Relaxed surfaces of Pd3Hg (P63/mmc)

Miller indices refer to the conventional cell with roughly a = 5.7 Å, c = 4.6 Å. A slab's termination, or an adsorbate's site, needn't be the most stable one. Unless it was free, the lattice is the bulk crystal's, which may come from another functional.

A (0001) slab with O added as an adsorbate (4 Hg, 1 O and 12 Pd atoms), relaxed in RPBE with the first 8 atoms held:
17
Lattice="5.7733 0 0 -2.8866 4.9998 0 0 0 21.4102" pbc="T T F"
Hg 0 3.333 5.756
Pd 1.437 0.83 5.94
Pd 4.336 0.83 5.94
Pd 2.887 3.34 5.94
Pd 0 1.653 8.26
Hg 2.887 1.667 8.287
Pd -1.455 4.173 8.26
Pd 1.455 4.173 8.26
Pd 1.438 0.845 10.635
Pd 4.335 0.845 10.635
Hg 0 3.335 10.557
Pd 2.887 3.382 10.743
Pd 0 0.048 12.998
Pd -1.448 2.608 12.998
Pd 1.448 2.608 12.998
Hg 2.887 0.131 13.116
O 0 1.728 14.147

A (0001) slab with O added as an adsorbate (4 Hg, 1 O and 12 Pd atoms), relaxed in RPBE with the first 8 atoms held:
17
Lattice="5.7733 0 0 -2.8866 4.9998 0 0 0 21.4102" pbc="T T F"
Hg 0 3.333 5.756
Pd 1.437 0.83 5.94
Pd 4.336 0.83 5.94
Pd 2.887 3.34 5.94
Pd 0 1.653 8.26
Hg 2.887 1.667 8.287
Pd -1.455 4.173 8.26
Pd 1.455 4.173 8.26
Hg 0 3.333 10.607
Pd 1.418 0.819 10.659
Pd 4.354 0.819 10.659
Pd 2.886 3.361 10.659
Hg 2.887 1.667 13.035
Pd 0.001 1.643 13.059
Pd -1.464 4.179 13.059
Pd 1.465 4.179 13.059
O 0.001 3.334 14.206

A (0001) slab (4 Hg and 12 Pd atoms), relaxed in RPBE with the first 8 atoms held:
16
Lattice="5.7733 0 0 -2.8866 4.9998 0 0 0 21.4102" pbc="T T F"
Hg 0 3.333 5.756
Pd 1.437 0.83 5.94
Pd 4.336 0.83 5.94
Pd 2.887 3.34 5.94
Pd 0 1.653 8.26
Hg 2.887 1.667 8.287
Pd -1.455 4.173 8.26
Pd 1.455 4.173 8.26
Hg 0 3.325 10.585
Pd 2.887 3.355 10.617
Pd 1.45 0.821 10.654
Pd 4.323 0.821 10.654
Pd 0 0.089 12.908
Pd -1.441 2.601 12.93
Pd 1.441 2.601 12.93
Hg 2.887 0.127 13.29

A (0001) slab with OH added as an adsorbate (1 H, 4 Hg, 1 O and 12 Pd atoms), relaxed in RPBE with the first 8 atoms held:
18
Lattice="5.7733 0 0 -2.8866 4.9998 0 0 0 21.4102" pbc="T T F"
Hg 0 3.333 5.756
Pd 1.437 0.83 5.94
Pd 4.336 0.83 5.94
Pd 2.887 3.34 5.94
Pd 0 1.653 8.26
Hg 2.887 1.667 8.287
Pd -1.455 4.173 8.26
Pd 1.455 4.173 8.26
Pd 1.441 0.838 10.604
Hg -0.01 3.339 10.636
Pd 2.881 3.333 10.604
Pd 4.408 0.788 10.709
Pd -1.638 4.279 12.912
Hg 2.802 1.716 13.016
Pd -0.162 1.766 13.047
Pd 1.276 4.258 13.047
O 0.672 2.945 14.683
H -0.054 3.364 15.178

A (0001) slab with OH added as an adsorbate (1 H, 4 Hg, 1 O and 12 Pd atoms), relaxed in RPBE with the first 8 atoms held:
18
Lattice="5.7733 0 0 -2.8866 4.9998 0 0 0 21.4102" pbc="T T F"
Hg 0 3.333 5.756
Pd 1.437 0.83 5.94
Pd 4.336 0.83 5.94
Pd 2.887 3.34 5.94
Pd 0 1.653 8.26
Hg 2.887 1.667 8.287
Pd -1.455 4.173 8.26
Pd 1.455 4.173 8.26
Pd 1.411 0.814 10.643
Pd 4.361 0.815 10.642
Hg 0 3.333 10.618
Pd 2.887 3.369 10.642
Pd 0.003 1.653 12.999
Hg 2.888 1.666 13.012
Pd -1.454 4.175 12.999
Pd 1.46 4.175 12.999
O -0.005 3.326 14.511
H -0.026 3.304 15.482

A (0001) slab with OH added as an adsorbate (1 H, 4 Hg, 1 O and 12 Pd atoms), relaxed in RPBE with the first 8 atoms held:
18
Lattice="5.7733 0 0 -2.8866 4.9998 0 0 0 21.4102" pbc="T T F"
Hg 0 3.333 5.756
Pd 1.437 0.83 5.94
Pd 4.336 0.83 5.94
Pd 2.887 3.34 5.94
Pd 0 1.653 8.26
Hg 2.887 1.667 8.287
Pd -1.455 4.173 8.26
Pd 1.455 4.173 8.26
Pd 1.439 0.848 10.619
Pd 4.335 0.847 10.618
Hg 0 3.33 10.559
Pd 2.887 3.38 10.744
Pd 0 0.043 12.963
Pd -1.465 2.636 12.963
Pd 1.465 2.636 12.963
Hg 2.887 0.156 13.068
O 0 1.752 14.385
H -0.008 1.726 15.356

A (0001) slab with OH added as an adsorbate (1 H, 4 Hg, 1 O and 12 Pd atoms), relaxed in RPBE with the first 8 atoms held:
18
Lattice="5.7733 0 0 -2.8866 4.9998 0 0 0 21.4102" pbc="T T F"
Hg 0 3.333 5.756
Pd 1.437 0.83 5.94
Pd 4.336 0.83 5.94
Pd 2.887 3.34 5.94
Pd 0 1.653 8.26
Hg 2.887 1.667 8.287
Pd -1.455 4.173 8.26
Pd 1.455 4.173 8.26
Pd 1.462 0.821 10.619
Hg 0.007 3.328 10.579
Pd 2.912 3.347 10.613
Pd 4.322 0.847 10.692
Pd 0.017 0.025 12.878
Pd 1.479 2.556 12.863
Pd -1.396 2.531 12.995
Hg 2.937 0.143 13.281
O -0.853 3.437 14.84
H -1.671 3.753 15.267

A (0001) slab (4 Hg and 12 Pd atoms), relaxed in RPBE with the first 8 atoms held:
16
Lattice="5.7733 0 0 -2.8866 4.9998 0 0 0 21.4102" pbc="T T F"
Hg 0 3.333 5.756
Pd 1.437 0.83 5.94
Pd 4.336 0.83 5.94
Pd 2.887 3.34 5.94
Pd 0 1.653 8.26
Hg 2.887 1.667 8.287
Pd -1.455 4.173 8.26
Pd 1.455 4.173 8.26
Pd 1.432 0.813 10.635
Pd 4.342 0.813 10.635
Hg 0 3.32 10.614
Pd 2.887 3.337 10.633
Pd 0 1.629 12.953
Pd -1.451 4.142 12.953
Pd 1.451 4.142 12.953
Hg 2.887 1.638 13.139
